Relaxed structures: C2/m TaAs2(20-1) on Cmc21 BaMgF4(010)

4 cells of TaAs2(20-1) on 4 of BaMgF4(010), with [1-12] along [10-1]; the film is strained by +4.5% and −2.2% in the plane and −0.2% along its normal. The learned potential PET-MAD placed the film on the substrate, for up to three pairs of terminations. DFT then relaxed up to 6 Å on each side of the interface, with the rest of the substrate held and the rest of the film rigid, and the same atoms of each slab alone.

The interface (48 As, 24 Ba, 96 F, 24 Mg and 24 Ta atoms), relaxed in r2SCAN+rVV10:
216
Lattice="4.1085 5.7646 0 -12.3255 5.7646 0 0 0 48" pbc="T T F"
F -6.163 4.315 6.814
F -2.054 4.315 6.814
F 2.054 4.315 6.814
F -6.163 10.079 6.814
F -2.054 1.431 7.19
F -10.271 7.196 7.19
F -6.163 7.196 7.19
F -2.054 7.196 7.19
Ba -4.111 2.891 7.678
Ba -0.003 2.891 7.678
Ba -8.22 8.656 7.678
Ba -4.111 8.656 7.678
Mg -10.271 5.606 8.255
Mg -6.162 5.606 8.255
Mg -2.054 5.606 8.255
Mg 2.055 5.606 8.255
F -8.217 5.572 8.426
F -4.109 5.572 8.426
F 0 5.572 8.426
F -8.217 11.337 8.426
F -6.163 3.886 9.336
F -2.055 3.886 9.336
F 2.054 3.886 9.336
F -6.163 9.651 9.336
F -2.054 0.961 9.888
F -10.271 6.726 9.888
F -6.163 6.726 9.888
F -2.054 6.726 9.888
F -4.108 2.664 10.717
F 0.001 2.664 10.717
F -8.216 8.429 10.717
F -4.108 8.429 10.717
Mg -2.053 2.69 10.859
Mg -10.27 8.455 10.859
Mg -6.161 8.455 10.859
Mg -2.053 8.455 10.859
Ba -8.217 5.752 11.687
Ba -4.109 5.752 11.687
Ba 0 5.752 11.687
Ba -8.217 11.516 11.687
F -6.163 4.199 12.046
F -2.054 4.199 12.046
F 2.054 4.199 12.046
F -6.163 9.963 12.046
F -2.054 1.515 12.414
F -10.271 7.279 12.414
F -6.163 7.279 12.414
F -2.054 7.279 12.414
F -8.217 4.397 13.936
F -4.109 4.397 13.936
F 0 4.397 13.936
F -8.217 10.162 13.936
F 0 1.317 14.304
F -8.217 7.081 14.304
F -4.109 7.081 14.304
F 0 7.081 14.304
Ba -2.054 2.869 14.662
Ba -10.271 8.634 14.662
Ba -6.163 8.634 14.662
Ba -2.054 8.634 14.662
Mg -8.217 5.569 15.489
Mg -4.109 5.569 15.489
Mg 0 5.569 15.489
Mg -8.217 11.334 15.489
F -10.271 5.54 15.613
F -6.163 5.54 15.613
F -2.054 5.54 15.613
F 2.054 5.54 15.613
F -4.109 3.819 16.418
F 0 3.819 16.418
F -8.217 9.584 16.418
F -4.109 9.584 16.418
F 0 0.937 17.053
F -8.217 6.702 17.053
F -4.109 6.702 17.053
F 0 6.702 17.053
F -2.054 2.657 17.859
F -10.271 8.422 17.859
F -6.163 8.422 17.859
F -2.054 8.422 17.859
Mg -4.109 2.687 17.983
Mg 0 2.687 17.983
Mg -8.217 8.452 17.983
Mg -4.109 8.452 17.983
Ba -10.271 5.752 18.809
Ba -6.163 5.752 18.809
Ba -2.054 5.752 18.809
Ba 2.054 5.752 18.809
F -8.217 4.199 19.168
F -4.109 4.199 19.168
F 0 4.199 19.168
F -8.217 9.963 19.168
F 0 1.515 19.536
F -8.217 7.279 19.536
F -4.109 7.279 19.536
F 0 7.279 19.536
F -6.163 4.397 21.058
F -2.054 4.397 21.058
F 2.054 4.397 21.058
F -6.163 10.162 21.058
F -2.054 1.317 21.426
F -10.271 7.081 21.426
F -6.163 7.081 21.426
F -2.054 7.081 21.426
Ba -4.107 2.851 21.818
Ba 0.005 2.868 21.784
Ba -8.216 8.624 21.811
Ba -4.111 8.636 21.796
Mg -10.294 5.57 22.618
Mg -6.154 5.576 22.603
Mg -2.053 5.574 22.603
Mg 2.08 5.569 22.622
F -8.219 11.276 22.724
F -4.101 5.51 22.752
F -8.221 5.58 22.773
F 0.013 5.584 22.767
F 2.007 3.79 23.531
F -6.199 3.857 23.58
F -1.986 3.87 23.617
F -6.115 9.594 23.573
F -6.104 6.766 24.129
F -2.087 6.794 24.103
F -1.986 1 24.167
F -10.341 6.733 24.175
F -4.091 2.682 24.942
F -8.201 8.392 24.934
F -4.102 8.485 25.099
Mg -2.063 2.719 25.23
F 0.009 2.7 25.171
Mg -10.226 8.471 25.179
Mg -6.18 8.471 25.204
Mg -2.025 8.494 25.192
Ba -8.205 5.691 25.721
Ba -0.008 5.731 25.717
Ba -4.086 5.808 25.798
Ba 0.015 0.094 26.009
F 2.097 4.341 26.145
F -6.106 4.304 26.271
F -2.09 4.288 26.336
F -6.199 10.066 26.26
F -1.978 7.2 26.602
F -2.136 1.466 26.715
F -6.19 7.16 26.652
F -10.113 7.263 26.698
As 2.515 4.385 29.204
As -0.564 5.805 29.177
As -3.662 7.26 29.186
As -6.757 8.726 29.216
As -8.227 5.202 29.345
As -5.129 3.748 29.408
As -11.325 6.658 29.42
As -2.062 2.293 29.559
Ta 0.277 3.369 30.117
Ta -2.831 4.82 30.109
Ta -5.924 6.243 30.094
Ta -8.986 7.674 30.101
Ta 1.302 5.954 31.104
Ta -1.788 7.412 31.091
Ta -4.858 8.858 31.099
Ta -7.931 10.277 31.126
As -0.456 1.319 31.618
As -3.62 2.813 31.63
As -6.674 4.221 31.623
As -9.725 5.637 31.632
As 2.109 3.445 31.987
As -0.979 4.899 31.981
As -4.067 6.335 31.974
As -7.136 7.763 31.976
As 1.242 5.717 33.836
As -1.845 7.151 33.829
As -4.925 8.59 33.832
As -8.001 10.032 33.84
As -0.269 2.029 34.069
As -3.35 3.47 34.069
As -6.431 4.911 34.069
As -9.513 6.352 34.069
Ta 2.033 3.152 34.667
Ta -1.049 4.593 34.667
Ta -4.13 6.034 34.667
Ta -7.212 7.475 34.667
Ta 3.098 5.817 35.749
Ta 0.016 7.258 35.749
Ta -3.065 8.699 35.749
Ta -6.147 10.14 35.749
As -1.798 2.619 36.349
As -4.879 4.061 36.349
As -7.961 5.502 36.349
As -11.042 6.943 36.349
As 0.81 4.678 36.58
As -2.272 6.119 36.58
As -5.353 7.56 36.58
As -8.435 9.001 36.58
As 3.033 5.543 38.417
As -0.049 6.984 38.417
As -3.13 8.425 38.417
As -6.212 9.866 38.417
As -1.563 3.313 38.725
As -4.644 4.754 38.725
As -7.726 6.195 38.725
As -10.807 7.636 38.725
Ta 0.753 4.418 39.312
Ta -2.329 5.86 39.312
Ta -5.41 7.301 39.312
Ta -8.492 8.742 39.312
Ta -2.289 1.305 40.296
Ta -5.37 2.746 40.296
Ta -8.452 4.187 40.296
Ta -11.533 5.628 40.296
As 0.039 2.334 40.962
As -3.042 3.775 40.962
As -6.124 5.216 40.962
As -9.205 6.657 40.962
As 2.654 4.612 41.219
As -0.427 6.054 41.219
As -3.509 7.495 41.219
As -6.59 8.936 41.219

The strained slab of C2/m TaAs2(20-1) alone (48 As and 24 Ta atoms), relaxed in r2SCAN+rVV10:
72
Lattice="4.1085 5.7646 0 -12.3255 5.7646 0 0 0 25.6" pbc="T T F"
As 2.54 4.361 6.767
As -0.541 5.803 6.767
As -3.623 7.244 6.767
As -6.704 8.685 6.767
As -2.025 2.307 7.035
As -5.106 3.748 7.036
As -8.187 5.189 7.035
As -11.268 6.63 7.035
Ta 0.299 3.36 7.712
Ta -2.782 4.801 7.712
Ta -5.864 6.242 7.712
Ta -8.945 7.683 7.712
Ta 1.337 5.948 8.696
Ta -1.744 7.389 8.696
Ta -4.825 8.831 8.696
Ta -7.907 10.272 8.696
As -0.464 1.317 9.209
As -3.545 2.758 9.208
As -6.627 4.199 9.208
As -9.707 5.64 9.208
As 2.142 3.441 9.579
As -0.939 4.883 9.579
As -4.021 6.324 9.579
As -7.102 7.765 9.579
As 1.282 5.706 11.429
As -1.799 7.147 11.429
As -4.881 8.589 11.429
As -7.962 10.03 11.429
As -0.225 2.024 11.664
As -3.307 3.465 11.664
As -6.388 4.907 11.664
As -9.47 6.348 11.664
Ta 2.076 3.147 12.262
Ta -1.006 4.588 12.262
Ta -4.087 6.029 12.262
Ta -7.168 7.471 12.262
Ta 3.141 5.812 13.343
Ta 0.059 7.253 13.343
Ta -3.022 8.694 13.343
Ta -6.103 10.136 13.343
As -1.755 2.615 13.944
As -4.836 4.056 13.944
As -7.918 5.497 13.944
As -10.999 6.938 13.944
As 0.853 4.673 14.174
As -2.229 6.114 14.174
As -5.31 7.556 14.174
As -8.391 8.997 14.174
As 3.076 5.538 16.012
As -0.006 6.979 16.012
As -3.087 8.42 16.012
As -6.168 9.861 16.012
As -1.52 3.308 16.319
As -4.601 4.749 16.319
As -7.682 6.19 16.319
As -10.764 7.631 16.319
Ta 0.796 4.414 16.906
Ta -2.286 5.855 16.906
Ta -5.367 7.296 16.906
Ta -8.448 8.737 16.906
Ta -2.246 1.3 17.89
Ta -5.327 2.741 17.89
Ta -8.409 4.183 17.89
Ta -11.49 5.624 17.89
As 0.082 2.329 18.557
As -2.999 3.77 18.557
As -6.08 5.211 18.557
As -9.162 6.653 18.557
As 2.697 4.608 18.814
As -0.384 6.049 18.814
As -3.465 7.49 18.814
As -6.547 8.931 18.814
